Relaxed point defects in GaInAs2 (Pmc21)

Each is one defect in a periodic cell, named by the atoms that it adds and removes. Nearby atoms may have rearranged, and its site needn't be the most stable one. Unless it was free, the lattice is the bulk crystal's, which may come from another functional.

One interstitial In atom (As24Ga12In13, charge +2, atomic moments summing to 0.6 μB), relaxed in r2SCAN+rVV10:
49
Lattice="0 7.1794 -6.8136 0 7.1794 6.8136 12.3568 0 0" pbc="T T T"
In 8.26 7.218 -5.543
As 0.049 9.69 -4.376
As 4.105 9.692 -4.376
As 8.253 9.723 -4.328
As 2.093 5.904 -4.169
As 6.156 5.895 -4.16
As 10.371 5.891 -4.173
Ga 0.1 4.71 -3.387
Ga 4.085 4.707 -3.379
Ga 8.268 4.72 -3.407
In 2.079 8.403 -3.376
In 6.115 8.461 -3.321
In 10.395 8.455 -3.324
As 0.013 4.676 -0.952
As 8.264 4.814 -0.97
As 0.15 11.785 -1.007
As 4.012 11.786 -1.011
As 4.158 4.676 -0.946
As 8.258 11.898 -0.92
As 2.081 1.311 -0.77
As 6.203 1.303 -0.758
As 10.322 1.314 -0.767
As 2.085 8.435 -0.757
As 6.193 8.512 -0.718
As 10.325 8.505 -0.722
Ga 8.264 2.604 -0.063
In 6.009 13.047 -0.086
In 10.505 13.058 -0.101
Ga 0.03 2.439 -0.003
Ga 4.133 2.439 0
In 2.08 5.937 -0.001
In 6.172 6.008 0.023
In 10.357 6.001 0.027
Ga 0.051 9.579 0.021
Ga 4.112 9.584 0.027
Ga 8.263 9.637 0.011
In 2.082 13.193 0.03
As 0.02 9.676 2.462
As 4.124 9.673 2.47
As 8.248 9.672 2.461
As 2.08 5.907 2.618
As 6.185 5.891 2.645
As 10.334 5.896 2.649
Ga 0.048 4.753 3.359
Ga 4.117 4.756 3.356
Ga 8.263 4.848 3.448
In 2.066 8.388 3.423
In 6.189 8.396 3.416
In 10.315 8.406 3.408

In in place of one As atom (As23Ga12In13, charge -2), loosely relaxed in r2SCAN+rVV10:
48
Lattice="0 7.1794 -6.8136 0 7.1794 6.8136 12.3568 0 0" pbc="T T T"
As 12.275 9.636 -4.351
As 4.208 9.639 -4.345
As 8.244 9.696 -4.349
As 2.059 5.91 -4.198
As 6.24 5.879 -4.172
As 10.231 5.876 -4.165
Ga 4.155 4.774 -3.462
Ga 12.325 4.777 -3.459
In 2.063 8.45 -3.478
Ga 8.234 4.681 -3.384
In 6.225 8.361 -3.374
In 10.26 8.36 -3.372
As 0.008 4.689 -1.021
As 4.125 4.686 -1.023
As 8.241 11.847 -0.967
As 8.24 4.683 -0.93
As 2.059 8.517 -0.855
As 4.158 11.855 -0.914
As 12.316 11.852 -0.917
As 6.178 1.295 -0.776
As 10.295 1.294 -0.778
As 2.061 1.362 -0.705
As 6.178 8.463 -0.742
As 10.296 8.463 -0.743
Ga 8.238 2.43 0
Ga 4.138 2.473 0.019
Ga 12.34 2.47 0.013
In 6.149 5.943 0.029
In 10.333 5.94 0.021
In 2.066 6 -0.033
Ga 0.017 9.617 0.016
Ga 4.102 9.619 0.013
Ga 8.238 9.608 0.009
In 6.201 13.145 0.019
In 10.279 13.144 0.025
In 2.058 13.164 -0.038
As 8.233 9.629 2.467
As 0.009 9.721 2.463
As 4.106 9.72 2.459
In 2.055 5.869 2.646
As 6.186 5.861 2.66
As 10.28 5.865 2.653
Ga 4.142 4.714 3.43
Ga 12.322 4.714 3.422
Ga 8.237 4.784 3.379
In 6.133 8.375 3.397
In 10.335 8.377 3.394
In 2.058 8.415 3.463

In in place of one As atom (As23Ga12In13, charge -1, atomic moments summing to 0.6 μB), loosely relaxed in r2SCAN+rVV10:
48
Lattice="0 7.1794 -6.8136 0 7.1794 6.8136 12.3568 0 0" pbc="T T T"
As 8.242 9.669 -4.351
As 12.312 9.7 -4.353
As 4.161 9.71 -4.34
As 2.059 5.895 -4.193
As 6.196 5.89 -4.172
As 10.274 5.881 -4.171
Ga 4.138 4.748 -3.456
Ga 12.34 4.742 -3.46
In 2.058 8.44 -3.471
Ga 8.232 4.737 -3.4
In 6.183 8.393 -3.381
In 10.296 8.383 -3.385
As 4.126 4.673 -1.023
As 12.355 4.671 -1.027
As 8.24 11.847 -0.963
As 8.236 4.677 -0.947
As 2.062 8.487 -0.851
As 4.162 11.841 -0.904
As 12.315 11.836 -0.906
As 6.182 1.291 -0.767
As 10.289 1.288 -0.773
As 6.185 8.46 -0.75
As 10.294 8.456 -0.754
As 2.06 1.328 -0.667
In 2.058 5.965 -0.058
Ga 8.237 2.432 -0.001
Ga 4.147 2.468 0.02
Ga 12.326 2.465 0.009
In 6.157 5.941 0.009
In 10.319 5.937 0
Ga 0.017 9.584 -0.003
Ga 4.108 9.589 -0.003
Ga 8.241 9.61 0.004
In 2.059 13.124 -0.023
In 6.2 13.145 0.023
In 10.28 13.142 0.024
As 0.013 9.659 2.448
As 4.116 9.67 2.448
As 8.239 9.679 2.459
In 2.049 5.849 2.631
As 6.236 5.884 2.643
As 10.233 5.883 2.633
Ga 8.238 4.744 3.394
Ga 12.249 4.785 3.45
In 6.178 8.39 3.409
In 10.3 8.388 3.404
Ga 4.215 4.799 3.456
In 2.071 8.465 3.537

As in place of one Ga atom (As49Ga23In24, charge +2), relaxed in r2SCAN+rVV10:
96
Lattice="12.3568 -7.1794 0 12.3568 7.1794 0 0 -7.1794 13.6271" pbc="T T T"
As 12.358 -4.761 0.01
Ga 8.222 -4.719 0.036
Ga 16.496 -4.718 0.036
In 6.17 -1.235 0.032
In 18.546 -1.235 0.032
Ga 8.234 2.417 0
Ga 12.358 2.388 0.012
Ga 16.483 2.417 0
In 10.327 5.874 0.049
In 14.389 5.873 0.05
In 10.246 -1.234 0.051
In 14.472 -1.234 0.052
As 8.229 -4.652 2.474
As 12.36 -4.665 2.487
As 16.491 -4.651 2.475
As 8.236 2.517 2.452
As 12.359 2.514 2.46
As 16.483 2.517 2.452
As 2.062 -1.295 2.663
As 6.179 -1.273 2.658
As 10.282 -1.257 2.666
As 14.435 -1.256 2.667
As 18.538 -1.273 2.659
As 22.656 -1.295 2.663
In 10.246 -5.975 3.424
In 14.475 -5.975 3.424
Ga 4.133 -2.425 3.417
Ga 8.231 -2.406 3.429
Ga 16.486 -2.405 3.431
Ga 20.585 -2.425 3.416
Ga 12.358 -2.342 3.387
In 6.194 1.236 3.437
In 18.526 1.236 3.437
In 10.295 1.263 3.431
In 14.424 1.263 3.431
Ga 12.358 4.754 3.419
As 12.359 -2.53 5.841
As 12.359 -9.692 5.866
As 4.121 -2.517 5.869
As 8.235 -2.514 5.874
As 16.482 -2.514 5.876
As 20.596 -2.517 5.868
As 6.179 -5.906 6.064
As 10.303 -5.908 6.053
As 14.414 -5.908 6.053
As 18.538 -5.906 6.064
As 10.294 1.269 6.058
As 14.422 1.269 6.057
In 10.299 -8.427 6.828
In 14.419 -8.427 6.828
Ga 4.121 -4.766 6.81
Ga 8.237 -4.765 6.805
Ga 12.358 -4.772 6.801
Ga 16.48 -4.766 6.805
Ga 20.595 -4.765 6.809
In 6.177 -1.24 6.83
In 10.302 -1.247 6.815
In 14.416 -1.246 6.816
In 18.541 -1.239 6.83
Ga 12.358 2.408 6.765
As 12.358 -11.848 9.229
As 4.129 -4.664 9.272
As 8.239 -4.67 9.264
As 12.358 -4.665 9.255
As 16.477 -4.669 9.264
As 20.587 -4.664 9.272
As 6.18 -8.456 9.462
As 10.297 -8.451 9.47
As 14.419 -8.451 9.47
As 18.537 -8.456 9.461
As 10.299 -1.285 9.458
As 14.416 -1.285 9.459
Ga 8.236 -9.595 10.206
Ga 12.357 -9.613 10.154
Ga 16.48 -9.594 10.205
In 2.051 -5.941 10.164
In 6.184 -5.946 10.23
In 10.302 -5.932 10.228
In 14.415 -5.932 10.228
In 18.532 -5.946 10.23
In 22.665 -5.941 10.164
Ga 8.235 -2.42 10.206
Ga 12.357 -2.419 10.201
Ga 16.481 -2.419 10.206
As 8.227 -9.687 12.665
As 12.359 -9.679 12.675
As 16.491 -9.687 12.664
As 12.358 -2.553 12.657
As 8.242 -2.503 12.666
As 16.474 -2.502 12.667
As 2.055 -5.922 12.854
As 6.158 -5.902 12.865
As 10.3 -5.915 12.863
As 14.416 -5.916 12.863
As 18.559 -5.901 12.865
As 22.661 -5.922 12.854

As in place of one In atom (As49Ga24In23, charge +2), relaxed in r2SCAN+rVV10:
96
Lattice="12.3568 -7.1794 0 12.3568 7.1794 0 0 -7.1794 13.6271" pbc="T T T"
Ga 12.409 -4.772 0.04
Ga 16.423 -4.773 0.04
Ga 8.266 -4.737 0.011
In 6.168 -1.233 0.007
As 14.416 -1.237 -0.001
Ga 8.209 2.442 0.012
Ga 12.302 2.378 0.038
Ga 16.53 2.378 0.038
In 10.307 5.946 0.007
In 14.416 5.926 0.028
In 10.29 -1.17 0.057
In 18.541 -1.169 0.057
As 8.242 -4.655 2.463
As 12.354 -4.684 2.474
As 16.479 -4.684 2.474
As 14.418 -1.27 2.527
As 8.235 2.524 2.463
As 12.338 2.526 2.473
As 16.496 2.526 2.473
As 6.178 -1.265 2.64
As 22.656 -1.265 2.64
As 2.06 -1.268 2.655
As 10.275 -1.252 2.671
As 18.559 -1.252 2.67
In 10.281 -5.944 3.444
In 14.416 -5.943 3.448
Ga 4.123 -2.392 3.407
Ga 8.22 -2.413 3.419
Ga 12.311 -2.431 3.358
Ga 16.524 -2.432 3.359
Ga 20.614 -2.412 3.418
In 6.196 1.234 3.444
In 14.417 1.285 3.401
Ga 12.353 4.788 3.408
In 10.285 1.259 3.461
In 18.548 1.258 3.461
As 12.375 -2.493 5.822
As 16.458 -2.493 5.822
As 12.346 -9.686 5.859
As 4.131 -2.506 5.858
As 8.234 -2.498 5.872
As 20.599 -2.498 5.872
As 14.417 1.266 6.041
As 6.18 -5.893 6.082
As 10.298 -5.894 6.071
As 14.416 -5.895 6.067
As 18.535 -5.894 6.071
As 10.296 1.287 6.083
In 10.302 -8.409 6.845
In 14.417 -8.418 6.777
Ga 4.116 -4.751 6.803
Ga 8.24 -4.748 6.811
Ga 12.36 -4.748 6.792
Ga 16.473 -4.749 6.791
Ga 20.592 -4.748 6.812
In 6.174 -1.229 6.845
In 10.307 -1.235 6.815
In 14.416 -1.236 6.841
In 18.526 -1.235 6.815
Ga 12.36 2.428 6.803
As 12.363 -11.822 9.276
As 4.112 -4.644 9.275
As 8.232 -4.649 9.266
As 12.354 -4.644 9.26
As 16.478 -4.645 9.26
As 20.601 -4.649 9.266
As 14.416 -8.434 9.419
As 6.176 -8.447 9.458
As 10.309 -8.447 9.486
As 18.523 -8.447 9.486
As 10.299 -1.267 9.458
As 14.416 -1.269 9.467
Ga 8.24 -9.584 10.214
Ga 12.394 -9.56 10.193
Ga 16.438 -9.561 10.194
In 2.059 -5.931 10.215
In 6.175 -5.93 10.216
In 10.293 -5.923 10.207
In 14.416 -5.94 10.177
In 18.539 -5.923 10.207
In 22.658 -5.929 10.216
Ga 8.236 -2.405 10.213
Ga 12.355 -2.405 10.218
Ga 16.477 -2.406 10.217
As 8.274 -9.666 12.675
As 12.443 -9.617 12.731
As 16.39 -9.618 12.731
As 12.374 -2.557 12.675
As 16.458 -2.557 12.675
As 8.201 -2.487 12.674
As 10.259 -5.875 12.845
As 18.573 -5.875 12.845
As 14.416 -5.997 12.88
As 2.059 -5.917 12.854
As 6.14 -5.86 12.855
As 22.692 -5.859 12.855

Ga in place of one As atom (As47Ga25In24, charge -2), relaxed in r2SCAN+rVV10:
96
Lattice="12.3568 -7.1794 0 12.3568 7.1794 0 0 -7.1794 13.6271" pbc="T T T"
Ga 8.229 -4.764 0.007
Ga 12.354 -4.74 0.015
Ga 16.48 -4.74 0.015
In 10.328 -1.261 0.037
In 18.507 -1.262 0.037
In 6.181 -1.241 0.019
Ga 8.248 2.415 0.007
Ga 12.378 2.418 0.009
Ga 16.457 2.419 0.009
In 10.296 5.939 0.019
In 14.417 5.949 0.023
In 14.418 -1.23 0.152
As 8.221 -4.675 2.466
As 12.319 -4.667 2.471
As 16.513 -4.666 2.471
As 8.254 2.505 2.466
As 12.384 2.529 2.464
As 16.448 2.529 2.464
As 2.059 -1.26 2.662
As 6.168 -1.288 2.653
As 10.265 -1.312 2.665
Ga 14.416 -1.313 2.689
As 18.566 -1.313 2.665
As 22.664 -1.288 2.652
In 10.286 -5.96 3.409
In 14.416 -5.904 3.396
Ga 4.115 -2.419 3.397
Ga 8.216 -2.421 3.397
Ga 12.407 -2.369 3.382
Ga 16.424 -2.369 3.385
Ga 20.616 -2.421 3.398
In 14.416 1.12 3.379
In 6.189 1.22 3.409
In 10.33 1.215 3.391
In 18.501 1.215 3.392
Ga 12.361 4.76 3.397
As 12.359 -9.695 5.863
As 4.117 -2.516 5.863
As 8.239 -2.519 5.863
As 12.338 -2.531 5.867
As 16.495 -2.53 5.87
As 20.594 -2.52 5.864
As 6.171 -5.91 6.044
As 14.416 -5.893 6.049
As 10.305 1.269 6.044
As 14.416 1.299 6.045
As 10.291 -5.906 6.054
As 18.541 -5.907 6.053
In 10.295 -8.421 6.824
In 14.416 -8.409 6.831
Ga 4.107 -4.773 6.814
Ga 8.228 -4.771 6.808
Ga 12.35 -4.756 6.821
Ga 16.483 -4.756 6.821
Ga 20.604 -4.772 6.807
In 6.18 -1.242 6.823
In 10.308 -1.247 6.839
In 14.416 -1.235 6.784
In 18.525 -1.247 6.839
Ga 12.369 2.407 6.814
As 12.353 -11.849 9.269
As 4.123 -4.669 9.27
As 8.242 -4.67 9.272
As 12.353 -4.674 9.275
As 16.48 -4.675 9.276
As 20.59 -4.671 9.272
As 14.417 -1.277 9.442
As 6.184 -8.451 9.476
As 10.295 -8.454 9.457
As 14.416 -8.461 9.463
As 18.538 -8.455 9.456
As 10.292 -1.271 9.475
Ga 8.241 -9.598 10.224
Ga 12.347 -9.607 10.228
Ga 16.486 -9.607 10.228
In 2.059 -5.946 10.239
In 14.417 -5.937 10.245
Ga 8.235 -2.419 10.224
Ga 12.361 -2.416 10.215
Ga 16.472 -2.417 10.216
In 6.18 -5.936 10.253
In 10.3 -5.946 10.257
In 18.533 -5.947 10.257
In 22.653 -5.936 10.253
As 8.246 -9.691 12.681
As 12.387 -9.682 12.659
As 16.447 -9.682 12.659
As 8.231 -2.512 12.681
As 12.359 -2.509 12.673
As 16.475 -2.509 12.674
As 14.417 -5.913 12.848
As 2.06 -5.894 12.875
As 6.183 -5.9 12.882
As 10.307 -5.913 12.888
As 18.527 -5.913 12.887
As 22.651 -5.9 12.882
